Relaxed structures: P42/mmc PtS(110) on Immm CsO(011)

2 cells of PtS(110) on 3 of CsO(011), with [1-11] along [31-1]; the film is strained by +4.9% and +0.1% in the plane and −4.9% along its normal. The learned potential PET-MAD placed the film on the substrate, for up to three pairs of terminations. DFT then relaxed up to 6 Å on each side of the interface, with the rest of the substrate held and the rest of the film rigid, and the same atoms of each slab alone.

The interface (24 Cs, 24 O, 36 Pt and 36 S atoms), relaxed in r2SCAN+rVV10:
120
Lattice="-6.4211 -4.9187 0 6.4211 -4.9187 0 0 0 51.84" pbc="T T F"
Cs -0.017 -8.258 6.594
Cs -2.157 -3.34 6.594
Cs 2.123 -3.34 6.594
O -4.301 -5.184 7.318
O -0.02 -5.184 7.318
O 4.261 -5.184 7.318
O -4.299 -4.174 8.433
O -0.019 -4.174 8.433
O 4.262 -4.174 8.433
Cs -2.153 -6.08 9.076
Cs 2.128 -6.08 9.076
Cs -0.013 -1.161 9.076
Cs -4.281 -4.021 11.539
Cs 0 -4.021 11.539
Cs 4.281 -4.021 11.539
O -2.14 -5.927 12.175
O 2.14 -5.927 12.175
O 0 -1.008 12.175
O -2.14 -4.949 13.321
O 2.14 -4.949 13.321
O 0 -0.03 13.321
Cs 0 -6.855 13.956
Cs -2.14 -1.937 13.956
Cs 2.14 -1.937 13.956
Cs 0 -9.716 16.396
Cs -2.14 -4.797 16.396
Cs 2.14 -4.797 16.396
O 0 -6.703 17.032
O -2.14 -1.784 17.032
O 2.14 -1.784 17.032
O -4.281 -5.725 18.178
O 0 -5.725 18.178
O 4.281 -5.725 18.178
Cs -2.14 -7.631 18.814
Cs 2.14 -7.631 18.814
Cs 0 -2.712 18.814
Cs 0.002 -5.487 21.274
Cs -4.099 -5.629 21.357
Cs 4.136 -5.551 21.403
O 0.005 -2.647 21.638
O 1.819 -7.384 22.305
O -1.765 -7.43 22.365
O 0.02 -1.578 22.642
O -1.683 -6.406 23.427
O 1.687 -6.416 23.42
Cs 0.14 -9.123 23.93
Cs -2.188 -3.246 23.955
Cs 2.234 -3.236 24.015
Pt -0.016 -6.244 24.755
S 1.575 -5.549 26.297
S -4.938 -5.871 26.425
S -1.56 -5.542 26.366
S 4.721 -5.369 26.378
Pt -0.374 -2.241 26.696
Pt -3.148 -6.835 27.548
Pt 3.197 -6.713 27.495
Pt 0.063 -9.305 27.628
Pt 0.092 -4.584 27.746
S 1.699 -8.067 28.699
S -1.504 -8.003 28.741
S 1.724 -3.186 28.818
S -1.53 -3.116 28.807
Pt 0.118 -6.784 29.89
Pt -3.133 -4.33 29.94
Pt 3.345 -4.339 29.965
Pt 0.116 -1.923 29.984
S -4.698 -5.584 31.12
S -1.486 -5.583 31.122
S 1.723 -5.584 31.12
S 4.935 -5.583 31.122
Pt 0.119 -9.271 32.289
Pt -3.09 -6.814 32.291
Pt 3.331 -6.814 32.291
Pt 0.119 -4.352 32.289
S -1.486 -8.042 33.461
S 1.723 -8.044 33.459
S -1.486 -3.124 33.461
S 1.723 -3.125 33.459
Pt 0.119 -6.811 34.627
Pt -3.09 -4.354 34.63
Pt 3.331 -4.354 34.63
Pt 0.119 -1.893 34.627
S -4.698 -5.584 35.798
S -1.486 -5.583 35.8
S 1.723 -5.584 35.798
S 4.935 -5.583 35.8
Pt 0.119 -9.271 36.967
Pt -3.09 -6.814 36.969
Pt 3.331 -6.814 36.969
Pt 0.119 -4.352 36.967
S -1.486 -8.042 38.139
S 1.723 -8.044 38.137
S -1.486 -3.124 38.139
S 1.723 -3.125 38.137
Pt 0.119 -6.811 39.305
Pt -3.09 -4.354 39.308
Pt 3.331 -4.354 39.308
Pt 0.119 -1.893 39.305
S -4.698 -5.584 40.476
S -1.486 -5.583 40.478
S 1.723 -5.584 40.476
S 4.935 -5.583 40.478
Pt 0.127 -9.254 41.614
Pt 0.127 -4.335 41.614
Pt -3.086 -6.796 41.661
Pt 3.335 -6.796 41.661
S 1.724 -8.079 42.808
S -1.433 -7.994 42.794
S 1.724 -3.161 42.808
S -1.433 -3.075 42.794
Pt -3.035 -4.467 43.897
Pt 3.385 -4.467 43.897
Pt 0.229 -6.742 44.06
Pt 0.229 -1.823 44.06
Pt -2.663 -7.173 45.227
S -4.44 -5.803 45.25
S 1.981 -5.803 45.25
S -1.303 -5.412 45.238
S 5.118 -5.412 45.238
Pt -2.663 -2.255 45.227

The strained slab of P42/mmc PtS(110) alone (36 Pt and 36 S atoms), relaxed in r2SCAN+rVV10:
72
Lattice="-6.4211 -4.9187 0 6.4211 -4.9187 0 0 0 32" pbc="T T F"
S -1.186 -5.777 6.52
S 5.235 -5.776 6.52
S -4.482 -5.352 6.534
S 1.94 -5.352 6.534
Pt 0.593 -7.126 6.63
Pt 0.592 -2.207 6.628
Pt -2.942 -6.667 7.732
Pt 3.479 -6.667 7.731
Pt 0.178 -9.362 7.878
Pt 0.178 -4.443 7.877
S -1.469 -8.056 8.973
S 1.794 -7.953 8.992
S -1.469 -3.137 8.973
S 1.794 -3.034 8.992
Pt 0.135 -6.775 10.151
Pt -3.07 -4.299 10.164
Pt 3.351 -4.299 10.164
Pt 0.135 -1.856 10.151
S -4.685 -5.548 11.334
S -1.473 -5.547 11.336
S 1.736 -5.548 11.334
S 4.948 -5.547 11.336
Pt 0.132 -9.235 12.503
Pt -3.077 -6.777 12.505
Pt 3.344 -6.777 12.505
Pt 0.132 -4.316 12.503
S -1.473 -8.006 13.675
S 1.736 -8.008 13.673
S -1.473 -3.087 13.675
S 1.736 -3.089 13.673
Pt 0.132 -6.775 14.842
Pt -3.077 -4.318 14.844
Pt 3.344 -4.318 14.844
Pt 0.132 -1.857 14.842
S -4.685 -5.548 16.012
S -1.473 -5.547 16.014
S 1.736 -5.548 16.012
S 4.948 -5.547 16.014
Pt 0.132 -9.235 17.181
Pt -3.077 -6.777 17.183
Pt 3.344 -6.777 17.183
Pt 0.132 -4.316 17.181
S -1.473 -8.006 18.353
S 1.736 -8.008 18.351
S -1.473 -3.087 18.353
S 1.736 -3.089 18.351
Pt 0.132 -6.775 19.52
Pt -3.077 -4.318 19.522
Pt 3.344 -4.318 19.522
Pt 0.132 -1.857 19.52
S -4.685 -5.548 20.69
S -1.473 -5.547 20.692
S 1.736 -5.548 20.69
S 4.948 -5.547 20.692
Pt 0.14 -9.217 21.828
Pt 0.14 -4.299 21.828
Pt -3.073 -6.76 21.876
Pt 3.348 -6.76 21.876
S -1.42 -7.957 23.008
S 1.737 -8.043 23.022
S 1.737 -3.125 23.022
S -1.42 -3.039 23.008
Pt -3.022 -4.431 24.112
Pt 3.398 -4.431 24.112
Pt 0.242 -6.706 24.274
Pt 0.242 -1.787 24.274
Pt -2.65 -7.137 25.441
Pt -2.65 -2.218 25.441
S -4.427 -5.766 25.464
S 1.994 -5.766 25.464
S -1.29 -5.376 25.452
S 5.131 -5.376 25.452
